Relaxed point defects in BiTeO4 (Cc)

Each is one defect in a periodic cell, named by the atoms that it adds and removes. Nearby atoms may have rearranged, and its site needn't be the most stable one. Unless it was free, the lattice is the bulk crystal's, which may come from another functional.

O in place of one Te atom (Bi12O49Te11, charge +4, atomic moments summing to 1.7 μB), loosely relaxed in r2SCAN:
72
Lattice="-4.3061 0 9.3527 -6.421 8.4103 -0.0021 -6.421 -8.4103 -0.0021" pbc="T T T"
O -7.585 -4.714 0.713
Bi -3.983 0.384 0.707
O -7.784 1.225 0.799
Bi -10.312 -2.574 0.899
O -7.781 6.933 0.917
O -1.699 1.454 1.045
Bi -10.322 3.247 0.982
O -8.195 -1.458 1.122
O -8.317 4.294 1.128
O -5.95 -6.338 1.398
O -5.766 -0.598 1.381
O -11.136 -0.543 1.361
O -4.759 2.34 1.422
O -5.855 5.009 1.407
O -7.327 -5.854 1.495
O -4.933 -3.385 1.97
Te -7.438 -0.059 2.186
Te -7.463 5.594 2.264
O -9.157 0.482 3.024
O -9.431 -4.776 3.085
O -10.289 -2.171 3.144
O -3.651 0.684 3.058
O -10.038 3.232 3.219
O -9.176 6.03 3.187
Te -10.9 -0.389 3.331
Te -4.365 2.403 3.349
O -13.113 -1.465 3.431
O -6.647 1.288 3.353
O -7.146 -1.284 3.644
O -7.089 4.342 3.706
Te -10.674 4.926 3.816
O -13.418 1.491 3.908
O -5.908 -4.209 4.48
Bi -14.816 -0.081 4.528
Bi -8.347 2.453 4.57
Bi -8.665 -3.095 4.65
O -4.35 -1.968 5.202
Bi -6.133 -0.316 5.365
O -9.891 -6.729 5.45
Bi -12.534 -3.004 5.526
O -10.036 -1.184 5.48
O -9.766 4.209 5.465
Bi -12.557 2.335 5.562
O -10.55 1.465 5.741
O -10.32 -4.082 5.937
O -7.879 -4.95 6.141
O -8.062 0.649 6.131
O -6.794 3.378 6.097
O -8.115 6.258 6.074
O -7.118 -2.131 6.151
O -13.339 0.388 6.248
Te -9.715 0.059 6.897
Te -9.678 5.558 6.869
Te -9.561 -5.518 6.965
O -11.45 5.059 7.565
O -11.299 -6.106 7.708
O -11.399 -0.553 7.807
O -5.92 -0.604 7.804
O -12.433 2.195 7.792
O -12.452 -3.389 7.99
Te -6.701 -2.324 7.982
O -15.263 1.468 8.05
Te -6.579 3.212 8.002
O -8.941 4.288 8.048
O -8.908 -1.243 8.112
Te -13.106 0.43 8.173
O -9.508 6.924 8.201
O -9.469 1.321 8.338
O -9.251 -4.285 8.433
Bi -10.7 -8.307 9.262
Bi -10.641 -2.457 9.335
Bi -10.725 3.096 9.322

O in place of one Te atom (Bi12O49Te11, charge +3, atomic moments summing to 0.9 μB), loosely relaxed in r2SCAN:
72
Lattice="-4.3061 0 9.3527 -6.421 8.4103 -0.0021 -6.421 -8.4103 -0.0021" pbc="T T T"
O -7.63 -4.646 0.661
Bi -3.955 0.394 0.727
O -7.798 1.231 0.804
Bi -10.341 -2.553 0.853
O -7.845 6.928 0.929
O -1.756 1.541 0.965
Bi -10.411 3.238 0.991
O -8.2 -1.45 1.124
O -8.33 4.263 1.136
O -5.992 -6.249 1.388
O -5.769 -0.577 1.378
O -11.127 -0.54 1.384
O -4.757 2.339 1.441
O -5.867 5.02 1.388
O -7.416 -5.77 1.507
O -4.951 -3.362 2.001
Te -7.439 -0.057 2.191
Te -7.487 5.588 2.243
O -9.155 0.466 3.041
O -9.391 -4.819 3.104
O -10.293 -2.2 3.148
O -3.656 0.667 3.076
O -10.044 3.234 3.234
O -9.182 6.022 3.203
Te -10.895 -0.414 3.336
O -6.667 1.295 3.348
O -13.124 -1.478 3.417
Te -4.356 2.398 3.364
O -7.139 -1.288 3.643
O -7.094 4.332 3.686
Te -10.674 4.925 3.831
O -13.405 1.468 3.904
O -5.905 -4.215 4.492
Bi -14.81 -0.096 4.531
Bi -8.651 -3.11 4.627
Bi -8.337 2.456 4.569
O -4.351 -1.972 5.214
Bi -6.14 -0.331 5.394
O -9.835 -6.759 5.482
Bi -12.527 -3.019 5.5
O -10.025 -1.199 5.496
O -9.766 4.204 5.478
Bi -12.541 2.323 5.551
O -10.544 1.456 5.738
O -10.292 -4.106 5.912
O -7.848 -4.945 6.138
O -7.121 -2.155 6.143
O -8.065 0.643 6.132
O -6.758 3.367 6.077
O -8.104 6.241 6.051
O -13.343 0.387 6.252
Te -9.713 0.051 6.907
Te -9.657 5.546 6.888
Te -9.523 -5.514 6.966
O -11.439 5.047 7.573
O -11.26 -6.11 7.69
O -5.943 -0.631 7.794
O -11.401 -0.546 7.811
O -12.398 2.188 7.782
O -12.43 -3.375 7.939
Te -6.704 -2.345 7.984
Te -6.54 3.215 8.004
O -8.921 4.261 8.047
O -8.905 -1.251 8.115
O -15.167 1.528 8.081
Te -13.131 0.452 8.18
O -9.487 6.891 8.211
O -9.464 1.316 8.345
O -9.249 -4.259 8.423
Bi -10.734 -8.264 9.29
Bi -10.665 -2.436 9.32
Bi -10.738 3.081 9.333
